Relaxed structures: Fm-3m KF(100) on Pnma BaI2(100)

4 cells of KF(100) on 1 of BaI2(100), with [001] along [010]; the film is strained by +1.4% and +0.2% in the plane and +0.0% along its normal. The learned potential PET-MAD placed the film on the substrate, for up to three pairs of terminations. DFT then relaxed up to 6 Å on each side of the interface, with the rest of the substrate held and the rest of the film rigid, and the same atoms of each slab alone.

The interface (10 Ba, 28 F, 20 I and 28 K atoms), relaxed in r2SCAN+rVV10:
86
Lattice="5.2851 0 0 0 10.6961 0 0 0 53.76" pbc="T T F"
I 1.314 3.275 6.859
I 1.319 9.797 7.146
Ba 3.964 1.342 8.338
Ba 1.319 6.674 8.69
I 3.966 4.678 9.507
I 3.97 8.885 10.387
I 1.318 1.715 10.956
I 1.321 6.096 12.059
Ba 3.964 4.068 13.024
Ba 1.321 9.416 12.992
I 3.964 0.748 13.957
I 3.964 7.145 14.994
I 1.321 3.551 15.47
I 1.321 9.948 16.507
Ba 1.321 6.629 17.439
Ba 3.964 1.28 17.472
I 3.964 4.6 18.404
I 3.964 8.899 19.441
I 1.321 1.797 19.917
I 1.321 6.096 20.954
Ba 3.964 4.068 21.919
Ba 1.321 9.416 21.887
I 3.964 0.748 22.852
I 3.963 7.082 23.942
I 1.322 3.561 24.506
I 1.322 10.043 25.387
Ba 3.965 1.327 26.233
Ba 1.315 6.704 26.654
I 3.962 4.458 27.734
I 3.96 8.724 27.99
F 1.282 6.589 30.867
F 1.277 1.253 30.952
K 1.276 3.92 31.018
K 3.924 6.601 31.04
K 1.277 9.271 31.022
K 3.92 1.239 31.133
F 3.918 3.896 31.168
F 3.917 9.303 31.243
K 1.281 6.599 33.643
K 1.279 1.247 33.67
F 3.921 1.256 33.705
F 1.278 3.927 33.655
K 3.922 3.931 33.73
F 3.924 6.591 33.667
F 1.278 9.266 33.668
K 3.921 9.262 33.758
F 1.281 1.249 36.331
K 3.923 1.249 36.331
K 1.281 3.923 36.331
F 3.923 3.923 36.331
F 1.281 6.597 36.331
K 3.923 6.597 36.331
K 1.281 9.271 36.331
F 3.923 9.271 36.331
K 1.281 1.249 38.969
F 3.923 1.249 38.969
F 1.281 3.923 38.969
K 3.923 3.923 38.969
K 1.281 6.597 38.969
F 3.923 6.597 38.969
F 1.281 9.271 38.969
K 3.923 9.271 38.969
F 1.281 1.249 41.607
K 3.923 1.249 41.607
K 1.281 3.923 41.607
F 3.923 3.923 41.607
F 1.281 6.597 41.607
K 3.923 6.597 41.607
K 1.281 9.271 41.607
F 3.923 9.271 41.607
K 1.29 1.256 44.246
K 3.932 3.93 44.246
K 1.29 6.604 44.246
K 3.932 9.278 44.246
F 3.924 1.252 44.258
F 1.282 3.926 44.258
F 3.924 6.6 44.258
F 1.282 9.274 44.258
F 1.279 1.247 46.865
K 3.922 1.249 46.887
K 1.28 3.923 46.887
F 3.921 3.921 46.865
F 1.279 6.595 46.865
K 3.922 6.597 46.887
K 1.28 9.271 46.887
F 3.921 9.269 46.865

The strained slab of Fm-3m KF(100) alone (28 F and 28 K atoms), relaxed in r2SCAN+rVV10:
56
Lattice="5.2851 0 0 0 10.6961 0 0 0 30.24" pbc="T T F"
F 1.281 1.249 7.22
K 3.924 1.249 7.202
K 1.281 3.923 7.202
F 3.923 3.923 7.22
F 1.281 6.597 7.22
K 3.924 6.597 7.202
K 1.281 9.271 7.202
F 3.923 9.271 7.22
K 1.282 1.249 9.846
F 3.923 1.249 9.837
F 1.281 3.923 9.837
K 3.924 3.923 9.846
K 1.282 6.597 9.846
F 3.923 6.597 9.837
F 1.281 9.271 9.837
K 3.924 9.271 9.846
F 1.282 1.249 12.482
K 3.925 1.249 12.482
K 1.282 3.923 12.482
F 3.925 3.923 12.482
F 1.282 6.597 12.482
K 3.925 6.597 12.482
K 1.282 9.271 12.482
F 3.925 9.271 12.482
K 1.282 1.249 15.12
F 3.925 1.249 15.12
F 1.282 3.923 15.12
K 3.925 3.923 15.12
K 1.282 6.597 15.12
F 3.925 6.597 15.12
F 1.282 9.271 15.12
K 3.925 9.271 15.12
F 1.282 1.249 17.758
K 3.925 1.249 17.758
K 1.282 3.923 17.758
F 3.925 3.923 17.758
F 1.282 6.597 17.758
K 3.925 6.597 17.758
K 1.282 9.271 17.758
F 3.925 9.271 17.758
K 1.291 1.256 20.398
F 3.926 1.252 20.409
F 1.283 3.926 20.409
K 3.934 3.93 20.398
K 1.291 6.605 20.398
F 3.926 6.6 20.409
F 1.283 9.274 20.409
K 3.934 9.279 20.398
F 1.28 1.247 23.016
K 3.924 1.249 23.038
K 1.281 3.923 23.038
F 3.922 3.921 23.016
F 1.28 6.595 23.016
K 3.924 6.597 23.038
K 1.281 9.271 23.038
F 3.922 9.269 23.016

The interface (10 Ba, 28 F, 20 I and 28 K atoms), relaxed in r2SCAN+rVV10:
86
Lattice="5.2851 0 0 0 10.6961 0 0 0 56" pbc="T T F"
I 3.967 7.319 7.548
I 1.327 10.52 8.45
Ba 1.323 7.028 9.627
Ba 3.968 1.18 10.057
I 3.965 4.558 10.501
I 3.965 8.873 11.735
I 1.325 1.843 12.343
I 1.321 6.096 13.224
Ba 3.964 4.068 14.189
Ba 1.321 9.416 14.157
I 3.964 0.748 15.122
I 3.964 7.145 16.159
I 1.321 3.551 16.635
I 1.321 9.948 17.672
Ba 3.964 1.28 18.637
Ba 1.321 6.629 18.605
I 3.964 4.6 19.57
I 3.964 8.899 20.607
I 1.321 1.797 21.083
I 1.321 6.096 22.12
Ba 3.964 4.068 23.084
Ba 1.321 9.416 23.052
I 3.964 0.748 24.017
I 3.965 7.146 24.954
I 1.322 3.548 25.514
I 1.322 9.88 26.694
Ba 1.322 6.526 27.308
Ba 3.965 1.675 27.53
I 3.965 5.12 28.884
I 1.322 1.882 29.599
F 1.307 6.886 32.523
K 3.95 1.538 32.626
K 1.308 4.181 32.583
F 3.95 4.199 32.64
K 3.95 6.857 32.576
F 3.949 9.54 32.575
K 1.306 9.579 32.599
F 1.306 1.511 32.795
F 1.306 4.218 35.227
K 3.949 4.192 35.238
K 1.306 6.87 35.205
F 3.949 6.875 35.206
F 1.306 9.527 35.225
K 3.948 9.55 35.221
K 1.306 1.528 35.298
F 3.949 1.519 35.251
F 1.305 1.524 37.874
K 3.948 1.524 37.874
K 1.305 4.197 37.874
F 3.948 4.197 37.874
F 1.305 6.872 37.874
K 3.948 6.872 37.874
K 1.305 9.546 37.874
F 3.948 9.546 37.874
K 1.305 1.524 40.512
F 3.948 1.524 40.512
F 1.305 4.197 40.512
K 3.948 4.197 40.512
K 1.305 6.872 40.512
F 3.948 6.872 40.512
F 1.305 9.546 40.512
K 3.948 9.546 40.512
F 1.305 1.524 43.15
K 3.948 1.524 43.15
K 1.305 4.197 43.15
F 3.948 4.197 43.15
F 1.305 6.872 43.15
K 3.948 6.872 43.15
K 1.305 9.546 43.15
F 3.948 9.546 43.15
K 1.314 1.531 45.789
F 3.949 1.526 45.801
F 1.306 4.2 45.801
K 3.957 4.205 45.789
K 1.314 6.879 45.789
F 3.949 6.875 45.801
F 1.306 9.549 45.801
K 3.957 9.553 45.789
F 1.303 1.521 48.408
K 3.947 1.523 48.429
K 1.305 4.197 48.429
F 3.946 4.195 48.408
F 1.303 6.869 48.408
K 3.947 6.871 48.429
K 1.305 9.545 48.429
F 3.946 9.543 48.408
